Relaxed structures from a DFT study of Ga on As's site at the Ga core of the 90° Shockley partial in GaAs (F-43m)

They can include metastable forms and reference structures, such as a clean host or a free molecule. Learned potentials proposed many of the starting structures, and made any amorphous part.

The defect in the dipole's cell (As287Ga289), relaxed in r2SCAN:
576
Lattice="19.6274 -19.6999 0.0151 21.968 19.6999 -0.0305 0 0 16.0337" pbc="T T T"
As 20.45 -16.822 0.023
Ga 22.742 -15.99 0.027
As 15.686 -13.538 0.017
As 22.63 -13.533 0.016
Ga 18.007 -12.712 0.018
Ga 24.907 -12.664 0.008
As 10.984 -10.259 0.027
As 17.973 -10.252 0.01
As 24.88 -10.221 0.003
Ga 20.291 -9.432 0.008
As 20.325 -6.973 0.002
As 27.202 -6.972 -0.002
Ga 29.507 -6.189 0.017
Ga 8.641 -6.073 0.026
Ga 22.64 -6.146 0
As 36.237 -3.789 -0.008
As 29.564 -3.732 0.01
As 8.628 -3.607 0.035
Ga 3.844 -2.859 0.029
Ga 1.143 0.421 0.037
Ga 13.542 0.514 0.01
As 35.451 2.825 0.009
As 7.635 2.946 0.011
Ga 23.451 3.713 -0.011
Ga 37.766 3.707 -0.004
As 16.663 6.139 -0.005
As 30.599 6.105 0.034
As 23.572 6.168 -0.004
Ga 18.965 6.965 -0.008
Ga 25.906 6.985 0.003
Ga 32.939 6.955 0.005
As 12.139 9.43 -0.013
As 19.011 9.42 0
As 25.955 9.449 0.002
Ga 14.435 10.217 0.023
Ga 21.312 10.258 -0.005
Ga 28.284 10.279 0.016
As 21.289 12.717 -0.006
As 28.284 12.749 0.003
Ga 16.696 13.47 -0.008
Ga 23.596 13.547 -0.006
As 23.5 16.004 -0.012
Ga 18.861 16.801 -0.014
As 3.495 -0.408 0.104
Ga 30.581 3.62 0.087
As 14.411 12.655 0.068
Ga 31.876 -3.008 0.216
Ga 8.255 0.542 0.161
As 32.435 -0.621 0.728
As 34.729 -0.612 1.749
Ga 10.958 0.655 1.689
As 12.269 -3.658 1.91
As 28.785 -0.468 1.945
As 14.954 -0.38 1.911
Ga 24.305 0.433 1.925
As 16.994 -16.819 2.019
Ga 19.299 -15.985 2.026
As 19.177 -13.533 2.019
As 26.044 -13.475 2.004
Ga 14.477 -12.754 2.023
Ga 21.482 -12.711 2.018
As 14.472 -10.275 2.016
As 21.443 -10.256 2.009
As 28.305 -10.23 1.992
Ga 30.618 -9.493 2.001
Ga 9.818 -9.398 2.036
Ga 16.805 -9.439 2.017
Ga 23.742 -9.423 2.01
As 30.609 -7.067 2.007
As 16.844 -6.972 2.014
As 23.77 -6.971 2.003
As 9.838 -6.911 2.028
Ga 19.178 -6.153 2.007
Ga 26.073 -6.161 1.999
Ga 12.198 -6.112 1.978
As 19.299 -3.693 2.005
As 26.165 -3.705 1.993
As 5.069 -3.65 2.037
Ga 35.112 -3.031 2.011
Ga 21.633 -2.857 1.993
Ga 28.47 -2.924 2.01
Ga 7.404 -2.773 2.049
Ga 14.648 -2.833 1.974
As 21.945 -0.407 1.97
Ga 17.317 0.405 1.958
Ga 39.293 0.431 1.979
As 4.255 2.88 2.017
As 17.656 2.854 1.983
As 24.619 2.878 1.98
As 10.89 3.066 1.972
Ga 34.158 3.571 2.014
Ga 19.974 3.69 1.985
Ga 26.995 3.674 1.995
Ga 6.496 3.791 1.997
Ga 13.197 3.791 1.976
As 20.105 6.147 1.995
As 27.08 6.142 2
As 34.103 6.07 2.001
As 13.251 6.22 1.996
Ga 29.431 6.944 2.044
Ga 8.698 7.043 1.955
Ga 15.556 6.975 2.002
Ga 22.418 6.987 1.998
As 15.577 9.414 2.022
As 22.47 9.447 2.001
As 29.462 9.429 2.019
Ga 17.867 10.237 2.005
Ga 24.789 10.279 2.003
As 17.838 12.687 2.007
As 24.779 12.742 2
Ga 20.124 13.524 1.998
Ga 27.102 13.584 2.005
As 20.02 15.978 1.988
Ga 22.303 16.817 1.988
As 21.983 19.275 1.995
Ga 32.895 -6.294 2.115
Ga 4.718 0.437 2.075
As 31.706 2.774 2.14
As 32.859 -3.863 2.24
As 7.135 -0.304 2.205
Ga 31.03 0.402 2.451
As 11.685 -0.389 3.784
Ga 11.166 -2.81 3.929
As 38.094 -0.43 3.923
Ga 27.636 0.411 3.899
Ga 35.71 0.415 3.886
As 20.451 -16.824 4.028
Ga 22.74 -15.991 4.036
As 15.683 -13.551 4.022
As 22.623 -13.54 4.024
Ga 18.005 -12.722 4.021
Ga 24.907 -12.703 4.024
As 10.984 -10.271 4.034
As 17.977 -10.264 4.015
As 24.865 -10.258 4.014
Ga 27.157 -9.458 4.002
Ga 13.316 -9.417 4.022
Ga 20.294 -9.439 4.013
As 20.33 -6.982 4.005
As 27.158 -7.026 4.005
As 13.341 -6.939 4.008
Ga 29.47 -6.323 4.01
Ga 15.685 -6.116 4.014
Ga 22.64 -6.146 4.003
Ga 8.679 -6.019 4.037
As 29.462 -3.908 3.999
As 36.247 -3.765 4.033
As 22.756 -3.691 3.994
As 15.777 -3.645 4.014
As 8.693 -3.512 4.047
Ga 3.812 -2.871 4.025
Ga 18.148 -2.852 4.003
Ga 25.068 -2.866 3.992
As 3.486 -0.413 4.024
As 18.421 -0.401 4.001
As 25.333 -0.414 3.963
Ga 1.158 0.422 4.002
Ga 14.005 0.412 4.002
Ga 20.797 0.422 3.98
As 28.139 2.833 4.022
As 14.261 2.875 3.967
As 21.119 2.871 3.984
As 35.422 2.855 4.001
As 7.552 3.016 4.029
Ga 16.561 3.685 3.995
Ga 23.458 3.704 3.984
Ga 37.764 3.693 3.986
Ga 9.803 3.885 4.008
As 16.667 6.14 4.006
As 23.58 6.165 3.995
As 9.824 6.297 3.973
Ga 32.941 6.938 4.015
Ga 12.132 7.025 4.002
Ga 18.969 6.962 4.001
Ga 25.914 6.988 4
As 19.01 9.415 4.005
As 12.13 9.453 4.007
As 25.966 9.457 4.003
Ga 14.44 10.199 4.035
Ga 21.308 10.254 4.005
Ga 28.299 10.298 4.015
As 21.281 12.71 4.002
As 28.31 12.781 4.008
Ga 16.695 13.484 4.019
Ga 23.585 13.537 4
As 23.478 15.992 3.994
Ga 18.865 16.818 3.985
Ga 30.564 3.612 4.135
As 30.593 6.097 4.076
As 14.428 12.629 4.077
Ga 31.672 -3.034 4.243
Ga 8.056 0.626 4.346
As 31.153 -0.63 4.771
Ga 10.257 0.622 5.444
As 28.847 -0.611 5.76
As 34.792 -0.477 5.935
Ga 39.273 0.416 5.937
As 10.923 2.95 5.936
As 16.969 -16.831 6.024
Ga 19.281 -16 6.03
As 19.167 -13.545 6.028
As 26.036 -13.488 6.044
Ga 14.517 -12.718 6.029
Ga 21.472 -12.721 6.029
As 14.496 -10.255 6.018
As 21.435 -10.265 6.02
As 28.301 -10.225 6.013
Ga 30.611 -9.473 6.029
Ga 9.82 -9.402 6.037
Ga 16.823 -9.429 6.016
Ga 23.732 -9.431 6.015
As 16.861 -6.968 6.003
As 23.756 -6.982 6.011
As 30.607 -7.043 6.037
As 9.832 -6.912 6.04
Ga 19.191 -6.15 6.006
Ga 26.059 -6.185 6.009
Ga 12.181 -6.072 6.017
As 5.007 -3.702 6.029
As 19.314 -3.693 5.992
As 26.126 -3.741 6.006
As 12.23 -3.583 6.017
Ga 28.426 -3.015 5.983
Ga 21.644 -2.856 5.997
Ga 35.09 -2.941 6.021
Ga 7.312 -2.817 6.037
Ga 14.638 -2.792 6.04
As 21.942 -0.407 5.979
Ga 17.296 0.416 6.039
Ga 24.27 0.446 5.977
As 4.225 2.878 6.038
As 17.679 2.863 5.999
As 24.598 2.888 5.998
Ga 13.214 3.731 5.982
Ga 19.995 3.689 5.994
Ga 26.96 3.702 5.996
Ga 34.239 3.686 6.044
As 20.113 6.148 6.004
As 34.158 6.147 6.018
As 13.249 6.177 5.991
As 27.068 6.162 6.013
Ga 8.69 7.044 5.993
Ga 15.549 6.965 6.015
Ga 22.424 6.979 6.001
As 15.575 9.407 6.036
As 22.467 9.436 6.007
As 29.456 9.447 6.028
Ga 17.87 10.225 6.01
Ga 24.783 10.258 6.008
As 17.846 12.671 6.011
As 24.757 12.717 6.006
Ga 20.126 13.532 6.005
Ga 27.074 13.544 6.007
As 20.021 15.99 5.995
Ga 22.306 16.827 5.998
As 22.002 19.286 5.976
Ga 32.904 -6.283 6.091
As 6.744 -0.407 6.137
As 14.905 -0.335 6.145
Ga 4.47 0.415 6.085
Ga 6.479 3.77 6.054
Ga 29.415 6.972 6.052
As 32.874 -3.849 6.172
As 31.907 2.825 6.155
Ga 32.56 0.445 6.46
As 10.166 -0.407 7.691
Ga 10.824 -2.795 7.929
As 25.481 -0.407 7.923
Ga 27.879 0.426 7.891
Ga 35.949 0.39 7.894
As 20.431 -16.828 8.042
Ga 22.717 -15.992 8.047
As 15.691 -13.547 8.035
As 22.621 -13.534 8.036
Ga 18.01 -12.716 8.035
Ga 24.898 -12.665 8.031
As 10.984 -10.259 8.045
As 17.978 -10.257 8.024
As 24.876 -10.221 8.022
Ga 13.32 -9.429 8.019
Ga 20.294 -9.433 8.024
Ga 27.174 -9.406 8.012
As 13.364 -6.957 7.995
As 20.329 -6.973 8.015
As 27.199 -6.963 8.017
Ga 29.507 -6.187 8.033
Ga 8.602 -6.123 8.046
Ga 15.709 -6.146 8.009
Ga 22.642 -6.141 8.015
As 36.24 -3.789 8.009
As 15.834 -3.689 7.994
As 22.761 -3.681 8.006
As 29.565 -3.73 8.026
Ga 3.823 -2.867 8.049
Ga 18.189 -2.869 8.001
Ga 25.078 -2.85 8.003
As 18.52 -0.423 7.983
As 38.252 -0.434 7.982
Ga 20.837 0.426 7.98
As 35.453 2.823 8.027
As 7.625 2.886 8.022
As 21.126 2.874 8.002
As 28.172 2.863 7.98
As 14.354 3.007 8.002
Ga 23.457 3.713 8.004
Ga 37.769 3.7 8.014
Ga 9.863 3.792 7.955
Ga 16.633 3.757 8.006
As 9.831 6.226 7.974
As 16.706 6.192 8.017
As 23.574 6.167 8.012
Ga 12.131 6.992 7.995
Ga 18.999 6.996 8.011
Ga 25.905 6.979 8.019
Ga 32.939 6.953 8.022
As 12.133 9.423 8.004
As 19.024 9.442 8.018
As 25.946 9.439 8.019
Ga 14.431 10.213 8.041
Ga 21.321 10.269 8.012
Ga 28.274 10.26 8.034
As 21.288 12.723 8.012
As 28.252 12.723 8.021
Ga 16.696 13.469 8.009
Ga 23.592 13.545 8.012
As 23.485 15.999 8.007
Ga 18.866 16.801 8.004
As 8.511 -3.667 8.052
As 3.455 -0.417 8.127
Ga 1.118 0.414 8.06
Ga 7.888 0.4 8.123
Ga 30.58 3.621 8.103
As 30.597 6.105 8.051
As 14.41 12.652 8.085
Ga 31.878 -3.008 8.233
Ga 13.871 0.623 8.234
As 32.436 -0.62 8.744
Ga 11.646 0.616 9.298
As 34.731 -0.613 9.766
As 12.252 -3.581 9.877
Ga 24.311 0.436 9.942
As 10.964 2.937 9.924
As 16.993 -16.822 10.043
As 19.176 -13.536 10.04
As 26.042 -13.495 10.015
Ga 14.479 -12.76 10.036
Ga 21.48 -12.712 10.04
As 14.477 -10.283 10.023
As 21.442 -10.256 10.029
As 28.3 -10.23 10.005
Ga 30.613 -9.493 10.015
Ga 16.809 -9.443 10.028
Ga 23.739 -9.419 10.028
As 30.608 -7.066 10.022
As 16.852 -6.977 10.022
As 23.768 -6.967 10.02
As 9.838 -6.903 10.042
Ga 19.183 -6.154 10.02
Ga 26.07 -6.154 10.018
Ga 12.19 -6.064 9.963
As 19.311 -3.693 10.015
As 26.162 -3.699 10.011
Ga 35.114 -3.032 10.029
Ga 21.641 -2.852 10.008
Ga 28.468 -2.922 10.026
Ga 14.688 -2.816 9.977
As 28.779 -0.465 9.96
As 15.206 -0.401 10.014
As 21.957 -0.403 9.985
Ga 17.49 0.412 10.015
Ga 39.302 0.428 10.012
As 4.237 2.872 10.031
As 17.704 2.87 10.009
As 24.62 2.881 10.001
Ga 34.158 3.571 10.03
Ga 20.006 3.702 10.012
Ga 26.996 3.676 10.014
Ga 6.486 3.763 9.993
Ga 13.205 3.825 9.983
As 27.081 6.144 10.019
As 34.103 6.069 10.017
As 13.266 6.245 10.014
As 20.122 6.157 10.015
Ga 8.691 7.042 9.964
Ga 15.57 6.991 10.022
Ga 22.429 6.992 10.017
As 15.583 9.427 10.04
As 22.473 9.45 10.019
As 29.464 9.432 10.038
Ga 17.873 10.246 10.024
Ga 24.789 10.276 10.022
As 17.841 12.694 10.026
As 24.77 12.736 10.02
Ga 20.128 13.529 10.019
Ga 27.09 13.571 10.03
As 20.023 15.983 10.01
Ga 22.307 16.82 10.014
As 21.998 19.278 10.042
Ga 19.297 -15.988 10.05
Ga 9.822 -9.393 10.054
Ga 32.895 -6.295 10.132
As 5.041 -3.668 10.059
Ga 7.363 -2.796 10.106
Ga 4.657 0.424 10.116
Ga 29.432 6.945 10.062
As 31.704 2.775 10.156
As 32.86 -3.865 10.257
As 7.032 -0.343 10.266
Ga 31.028 0.403 10.466
As 11.759 -0.356 11.59
Ga 11.223 -2.753 11.945
As 38.09 -0.429 11.946
Ga 27.634 0.412 11.918
Ga 35.704 0.416 11.904
Ga 9.835 3.841 11.932
As 15.682 -13.55 12.039
As 22.626 -13.543 12.044
Ga 18.004 -12.721 12.04
Ga 24.911 -12.707 12.033
As 10.985 -10.269 12.049
As 17.976 -10.262 12.032
As 24.865 -10.261 12.028
Ga 27.157 -9.456 12.015
Ga 13.317 -9.416 12.016
Ga 20.292 -9.438 12.031
As 20.329 -6.98 12.024
As 27.157 -7.025 12.02
As 13.346 -6.939 11.983
Ga 29.468 -6.322 12.026
Ga 15.692 -6.128 12.021
Ga 22.638 -6.144 12.022
As 29.46 -3.908 12.015
As 15.797 -3.663 12.014
As 22.755 -3.688 12.014
Ga 18.166 -2.858 12.015
Ga 25.067 -2.863 12.012
As 25.331 -0.41 11.986
Ga 14.049 0.383 11.996
Ga 20.855 0.424 12.025
As 28.138 2.834 12.041
As 14.27 2.867 11.966
As 21.132 2.875 12.017
As 35.421 2.857 12.019
As 7.569 3.003 12.016
Ga 16.559 3.685 12.003
Ga 23.467 3.709 12.011
Ga 37.763 3.695 12.006
As 16.675 6.141 12.021
As 23.586 6.17 12.017
As 9.835 6.268 11.953
Ga 32.94 6.94 12.031
Ga 12.129 7.035 12.009
Ga 18.974 6.965 12.017
Ga 25.919 6.993 12.021
As 19.014 9.419 12.023
As 12.128 9.461 12.022
As 25.971 9.463 12.022
Ga 21.312 10.258 12.023
Ga 28.304 10.306 12.034
As 21.286 12.714 12.023
As 28.321 12.791 12.026
Ga 16.695 13.486 12.038
Ga 23.59 13.542 12.024
As 23.487 15.998 12.019
Ga 18.864 16.819 12.006
As 20.457 -16.825 12.054
Ga 22.748 -15.996 12.059
Ga 8.692 -5.999 12.055
As 36.246 -3.763 12.053
As 8.729 -3.492 12.065
Ga 3.824 -2.866 12.062
As 3.526 -0.407 12.114
As 18.509 -0.412 12.061
Ga 1.185 0.423 12.058
As 30.593 6.098 12.094
Ga 14.44 10.202 12.052
As 14.428 12.631 12.095
Ga 30.564 3.613 12.152
Ga 31.671 -3.035 12.259
Ga 8.125 0.619 12.319
As 31.15 -0.631 12.785
Ga 10.368 0.613 13.324
As 28.845 -0.614 13.776
As 10.91 2.977 13.905
As 16.972 -16.826 14.044
As 19.167 -13.542 14.047
Ga 14.514 -12.71 14.043
Ga 21.474 -12.719 14.046
As 21.434 -10.263 14.038
As 14.49 -10.247 14.027
As 28.308 -10.231 14.019
Ga 30.613 -9.469 14.045
Ga 16.819 -9.428 14.033
Ga 23.733 -9.433 14.03
As 16.856 -6.969 14.023
As 23.755 -6.983 14.028
Ga 19.186 -6.152 14.026
Ga 26.058 -6.188 14.026
Ga 12.205 -6.099 14
As 19.311 -3.696 14.018
As 26.124 -3.743 14.024
As 12.267 -3.642 14.009
Ga 28.424 -3.018 14
Ga 21.643 -2.859 14.021
Ga 35.086 -2.94 14.039
Ga 14.641 -2.837 14.032
As 34.781 -0.477 13.95
As 21.959 -0.411 14.029
Ga 24.282 0.445 14.012
Ga 39.269 0.42 13.96
As 17.656 2.856 14.018
As 24.603 2.889 14.023
Ga 13.19 3.745 13.957
Ga 19.98 3.688 14.018
Ga 26.963 3.704 14.018
Ga 6.509 3.782 14.039
As 20.108 6.147 14.022
As 34.156 6.149 14.034
As 13.251 6.188 13.995
As 27.07 6.164 14.032
Ga 8.708 7.034 13.979
Ga 15.548 6.967 14.024
Ga 22.422 6.982 14.021
As 22.472 9.441 14.025
As 29.459 9.451 14.046
Ga 17.871 10.225 14.027
Ga 24.79 10.27 14.027
As 17.848 12.672 14.029
As 24.776 12.732 14.025
Ga 20.127 13.533 14.024
Ga 27.098 13.571 14.028
As 20.022 15.991 14.014
Ga 22.309 16.828 14.02
As 21.999 19.287 14.006
Ga 19.286 -15.997 14.051
As 26.05 -13.48 14.051
Ga 9.821 -9.395 14.054
As 30.607 -7.04 14.054
As 9.846 -6.907 14.052
Ga 32.903 -6.281 14.109
As 5.06 -3.669 14.053
Ga 7.388 -2.788 14.08
As 14.917 -0.379 14.128
Ga 17.305 0.41 14.054
As 4.26 2.879 14.055
Ga 34.237 3.688 14.061
Ga 29.416 6.975 14.07
As 15.577 9.409 14.053
As 32.871 -3.848 14.189
Ga 4.618 0.425 14.154
As 31.907 2.826 14.172
As 6.958 -0.356 14.255
Ga 32.551 0.446 14.477
Ga 10.914 -0.364 15.522
Ga 27.887 0.425 15.912
Ga 35.938 0.392 15.906
Ga 9.864 3.84 15.934
Ga 13.322 -9.429 16.037
Ga 27.181 -9.417 16.024
As 13.36 -6.964 16.012
Ga 15.703 -6.148 16.031
As 15.818 -3.692 16.021
As 22.76 -3.686 16.028
Ga 18.171 -2.876 16.024
Ga 25.078 -2.854 16.023
Ga 11.011 -2.737 15.987
As 18.479 -0.427 16.021
As 25.491 -0.412 15.95
As 38.237 -0.435 15.993
Ga 20.81 0.422 16.013
As 14.221 2.908 15.996
As 21.115 2.87 16.021
As 28.176 2.862 15.998
Ga 16.538 3.685 16.018
As 9.844 6.262 15.983
Ga 12.145 7.002 16.004
